Relaxed structures from a DFT study of the reaction C2H5* → H* + C2H4(g) (β-hydride elimination; the group's β H atom goes to a surface Ga atom that is two bonds from its site) at two bonded surface atoms (Ga-C2H5 and bare As) on otherwise clean GaAs(111)A-2×2

They can include metastable forms and reference structures, such as a clean host or a free molecule. Learned potentials proposed many of the starting structures, and made any amorphous part.

A slab (As48C2Ga45H14), relaxed in r2SCAN+rVV10 with the first 33 atoms held:
109
Lattice="13.834 0 0 6.917 11.9806 0 0 0 27.5" pbc="T T F"
H 6.917 0 6
H 3.458 1.997 6
H 10.375 1.997 6
H 13.834 3.994 6
H 3.459 5.99 6
H 10.376 5.99 6
H 6.917 7.987 6
H 10.376 9.984 6
H 17.293 9.984 6
As 0 0 7.53
As 6.917 0 7.53
As 3.458 1.997 7.53
As 10.375 1.997 7.53
As 6.917 3.994 7.53
As 13.834 3.994 7.53
As 3.459 5.99 7.53
As 10.376 5.99 7.53
As 6.917 7.987 7.53
As 13.834 7.987 7.53
As 10.376 9.984 7.53
As 17.293 9.984 7.53
Ga 2.306 0 8.345
Ga 9.223 0 8.345
Ga 5.764 1.997 8.345
Ga 12.681 1.997 8.345
Ga 2.306 3.994 8.345
Ga 9.223 3.994 8.345
Ga 5.764 5.99 8.345
Ga 12.681 5.99 8.345
Ga 9.223 7.987 8.345
Ga 16.14 7.987 8.345
Ga 5.764 9.984 8.345
Ga 12.681 9.984 8.345
As 2.36 -0.001 10.795
As 9.223 0.002 10.766
As 5.738 1.95 10.796
As 12.656 2.041 10.79
As 2.307 3.994 10.766
As 9.278 3.992 10.795
As 12.655 5.943 10.791
As 5.738 6.033 10.795
As 9.224 7.985 10.766
As 16.195 7.988 10.795
As 5.738 9.936 10.792
As 12.656 10.03 10.793
Ga 1.144 1.981 11.563
Ga 8.06 2.013 11.574
Ga 4.63 3.991 11.573
Ga 8.061 5.972 11.568
Ga 14.977 6.007 11.563
Ga 11.549 7.987 11.564
Ga 8.061 9.998 11.564
Ga 14.979 9.97 11.565
Ga 18.466 11.979 11.563
Ga 11.531 3.993 11.721
Ga 4.613 7.985 11.721
Ga 11.53 11.979 11.723
As 11.507 0.018 14.008
As 1.16 2.01 14.016
As 8.084 1.987 14.024
As 4.608 3.992 14.025
As 8.084 5.996 14.017
As 14.994 5.98 14.016
As 11.506 7.968 14.011
As 8.074 9.969 14.016
As 14.993 10.001 14.018
As 11.536 3.99 14.132
As 4.614 7.986 14.14
As 11.53 11.976 14.142
Ga 13.826 0.001 14.793
Ga 6.933 3.993 14.83
Ga 13.826 7.991 14.791
Ga 6.943 0.008 14.934
Ga 3.445 2.019 14.924
Ga 13.858 3.997 14.93
Ga 3.445 5.968 14.925
Ga 10.359 5.989 14.949
Ga 6.946 7.978 14.928
Ga 10.363 9.95 14.916
Ga 17.285 10.019 14.913
Ga 10.362 1.997 14.958
As 6.939 3.985 17.294
As 13.837 7.997 17.292
As 6.916 11.976 17.294
As 7.187 0.005 17.419
As 10.233 1.774 17.383
As 3.296 2.212 17.411
Ga 12.566 2.166 17.449
As 14.133 3.988 17.411
As 17.136 5.749 17.408
As 10.241 6.151 17.381
As 7.204 7.955 17.412
Ga 16.307 8.008 17.436
As 10.222 9.681 17.4
Ga 5.693 9.83 17.44
Ga 12.574 10.143 17.441
As 17.165 10.256 17.4
Ga 9.384 11.944 17.435
Ga 5.674 1.89 17.461
Ga 12.593 5.853 17.455
Ga 5.67 6.099 17.455
Ga 9.337 3.978 18.144
C 9.167 3.945 20.124
H 8.885 1.796 20.347
H 7.383 2.706 20.263
H 8.681 4.877 20.429
H 10.184 3.973 20.53
C 8.408 2.732 20.649
H 8.339 2.73 21.741

A slab (As48Ga45H10), relaxed in r2SCAN+rVV10 with the first 33 atoms held:
103
Lattice="13.834 0 0 6.917 11.9806 0 0 0 27.5" pbc="T T F"
H 6.917 0 6
H 3.458 1.997 6
H 10.375 1.997 6
H 13.834 3.994 6
H 3.459 5.99 6
H 10.376 5.99 6
H 6.917 7.987 6
H 10.376 9.984 6
H 17.293 9.984 6
As 0 0 7.53
As 6.917 0 7.53
As 3.458 1.997 7.53
As 10.375 1.997 7.53
As 6.917 3.994 7.53
As 13.834 3.994 7.53
As 3.459 5.99 7.53
As 10.376 5.99 7.53
As 6.917 7.987 7.53
As 13.834 7.987 7.53
As 10.376 9.984 7.53
As 17.293 9.984 7.53
Ga 2.306 0 8.345
Ga 9.223 0 8.345
Ga 5.764 1.997 8.345
Ga 12.681 1.997 8.345
Ga 2.306 3.994 8.345
Ga 9.223 3.994 8.345
Ga 5.764 5.99 8.345
Ga 12.681 5.99 8.345
Ga 9.223 7.987 8.345
Ga 16.14 7.987 8.345
Ga 5.764 9.984 8.345
Ga 12.681 9.984 8.345
As 9.221 0.001 10.766
As 5.738 1.948 10.795
As 12.655 2.042 10.792
As 2.307 3.992 10.766
As 9.276 3.993 10.796
As 12.655 5.943 10.795
As 5.74 6.034 10.794
As 9.221 7.985 10.767
As 16.194 7.986 10.792
As 5.736 9.936 10.795
As 12.656 10.027 10.79
As 9.277 11.979 10.792
Ga 11.545 0 11.564
Ga 1.143 1.979 11.564
Ga 8.06 2.013 11.574
Ga 4.632 3.992 11.569
Ga 8.062 5.973 11.574
Ga 14.979 6.006 11.564
Ga 11.546 7.987 11.563
Ga 8.061 10 11.563
Ga 14.978 9.966 11.564
Ga 11.529 3.991 11.722
Ga 4.612 7.984 11.721
Ga 11.528 11.978 11.722
As 11.51 0.003 14.017
As 1.181 2.007 14.011
As 8.071 1.98 14.025
As 4.601 3.984 14.017
As 8.072 5.99 14.026
As 14.999 5.98 14.016
As 11.513 7.988 14.015
As 8.076 9.971 14.016
As 14.982 10.012 14.009
As 11.533 3.99 14.14
As 4.611 7.983 14.139
As 11.53 11.972 14.133
Ga 13.835 0.008 14.79
Ga 6.91 3.978 14.836
Ga 13.838 7.995 14.793
Ga 3.467 2.01 14.949
Ga 10.356 1.979 14.932
Ga 13.87 3.988 14.916
Ga 3.452 5.961 14.927
Ga 10.364 6.013 14.923
Ga 6.944 7.986 14.926
Ga 10.361 9.965 14.93
Ga 17.267 10.006 14.912
Ga 6.925 0.012 14.963
As 13.826 0.002 17.291
As 6.912 3.969 17.303
As 13.838 7.987 17.293
As 7.178 0.017 17.391
As 10.237 1.762 17.416
As 3.389 2.195 17.381
Ga 12.597 2.169 17.441
As 14.172 3.976 17.399
As 3.339 5.723 17.411
Ga 12.631 5.833 17.434
As 10.269 6.238 17.408
As 7.204 7.998 17.409
Ga 16.307 7.971 17.44
As 10.23 9.722 17.41
Ga 19.498 9.848 17.435
As 17.122 10.228 17.399
Ga 2.469 0.007 17.457
Ga 9.362 4.015 17.463
Ga 5.711 6.126 17.46
Ga 12.591 10.168 17.453
Ga 5.722 1.891 18.13
H 5.778 2 19.688
